Relaxed structures: I41/amd TiO2(112) on Pa-3 FeS2(100)

1 cell of TiO2(112) on 1 of FeS2(100), with [1-10] along [010]; the film is strained by +0.7% and −1.3% in the plane and +0.4% along its normal. The learned potential PET-MAD placed the film on the substrate, for up to three pairs of terminations. DFT then relaxed up to 6 Å on each side of the interface, with the rest of the substrate held and the rest of the film rigid, and the same atoms of each slab alone.

The interface (18 Fe, 32 O, 36 S and 16 Ti atoms), relaxed in r2SCAN+rVV10:
102
Lattice="5.3892 0 0 0 5.3892 0 0 0 56" pbc="T T F"
S 4.743 2.061 6.976
S 3.337 4.755 6.98
Fe 5.34 0.066 7.696
Fe 2.745 2.758 7.697
S 2.064 0.661 8.116
S 0.63 3.357 8.114
S 4.77 0.629 9.648
S 3.316 3.322 9.648
Fe 5.384 2.689 10.259
Fe 2.704 5.382 10.261
S 2.068 2.064 10.876
S 0.629 4.759 10.876
S 4.77 2.075 12.32
S 3.314 4.77 12.32
Fe 0 0 12.939
Fe 2.695 2.695 12.939
S 2.075 0.619 13.558
S 0.619 3.314 13.558
S 4.77 0.619 15.014
S 3.314 3.314 15.014
Fe 2.695 0 15.633
Fe 0 2.695 15.633
S 2.075 2.075 16.253
S 0.619 4.77 16.253
S 4.77 2.075 17.709
S 3.314 4.77 17.709
Fe 0 0 18.328
Fe 2.695 2.695 18.328
S 2.075 0.619 18.947
S 0.619 3.314 18.947
S 4.77 0.619 20.404
S 3.314 3.314 20.404
Fe 2.695 0 21.023
Fe 0 2.695 21.023
S 2.075 2.075 21.642
S 0.619 4.77 21.642
S 4.77 2.075 23.098
S 3.314 4.77 23.098
Fe 0 0 23.717
Fe 2.695 2.695 23.717
S 2.075 0.619 24.336
S 0.619 3.314 24.336
S 4.768 0.615 25.788
S 3.316 3.309 25.788
Fe 0.002 2.688 26.408
Fe 2.692 5.382 26.408
S 2.074 2.061 27.036
S 0.62 4.756 27.036
S 4.778 2.056 28.466
S 3.304 4.751 28.466
Fe 2.695 2.652 29.079
Fe 5.386 5.346 29.079
S 2.08 0.587 29.728
S 0.612 3.282 29.728
O 4.764 0.549 30.865
O 3.317 3.245 30.864
Ti 4.633 2.163 31.802
Ti 3.447 4.858 31.802
O 3.402 1.265 32.812
O 4.674 3.958 32.816
O 0.75 1.989 33.028
O 1.939 4.682 33.029
Ti 2.003 0.951 34.085
Ti 0.686 3.646 34.086
O 2.019 2.681 35.056
O 0.667 5.377 35.054
O 3.354 0.623 35.447
O 4.729 3.314 35.453
Ti 3.349 2.339 36.417
Ti 4.727 5.035 36.415
O 4.691 1.351 37.409
O 3.372 4.053 37.396
O 2.007 2.026 37.778
O 0.694 4.725 37.768
Ti 0.654 1.044 38.759
Ti 2.032 3.739 38.757
O 0.677 2.757 39.737
O 1.996 0.055 39.751
O 4.702 0.731 40.119
O 3.388 3.43 40.109
Ti 4.727 2.444 41.099
Ti 3.349 5.137 41.101
O 3.372 1.462 42.079
O 4.691 4.149 42.092
O 0.694 2.134 42.451
O 2.007 4.824 42.461
Ti 2.032 1.148 43.44
Ti 0.654 3.842 43.442
O 0.654 0.154 44.409
O 2.033 2.847 44.414
O 3.367 0.782 44.782
O 4.716 3.475 44.786
Ti 3.427 2.51 45.761
Ti 4.649 5.205 45.762
O 4.692 1.463 46.806
O 3.386 4.159 46.805
O 2.06 2.086 47.031
O 0.631 4.78 47.03
Ti 0.867 1.252 48.042
Ti 1.822 3.947 48.042
O 1.93 0.065 49.035
O 0.761 2.758 49.037

The strained slab of I41/amd TiO2(112) alone (32 O and 16 Ti atoms), relaxed in r2SCAN+rVV10:
48
Lattice="5.3892 0 0 0 5.3892 0 0 0 32" pbc="T T F"
O 4.617 0.665 6.889
O 3.468 3.362 6.887
Ti 4.529 2.174 7.873
Ti 3.551 4.869 7.873
O 3.342 1.357 8.904
O 4.731 4.05 8.91
O 0.704 1.982 9.105
O 1.984 4.675 9.105
Ti 1.97 0.92 10.161
Ti 0.719 3.614 10.162
O 2.016 2.657 11.141
O 0.671 5.353 11.139
O 3.352 0.591 11.51
O 4.731 3.283 11.517
Ti 3.349 2.297 12.488
Ti 4.727 4.993 12.486
O 4.691 1.309 13.479
O 3.372 4.011 13.466
O 2.008 1.984 13.848
O 0.694 4.683 13.838
Ti 0.654 1.002 14.829
Ti 2.033 3.697 14.827
O 1.997 0.013 15.821
O 0.677 2.715 15.808
O 4.702 0.689 16.19
O 3.389 3.388 16.18
Ti 4.727 2.402 17.169
Ti 3.349 5.095 17.171
O 3.372 1.42 18.149
O 4.691 4.107 18.162
O 0.694 2.093 18.521
O 2.008 4.782 18.531
Ti 2.033 1.106 19.51
Ti 0.654 3.8 19.512
O 0.654 0.112 20.479
O 2.034 2.805 20.484
O 3.367 0.74 20.852
O 4.716 3.433 20.857
Ti 3.427 2.468 21.831
Ti 4.65 5.163 21.832
O 4.693 1.421 22.877
O 3.387 4.117 22.876
O 2.061 2.045 23.102
O 0.632 4.738 23.1
Ti 0.868 1.211 24.112
Ti 1.822 3.905 24.112
O 1.931 0.023 25.106
O 0.762 2.716 25.107
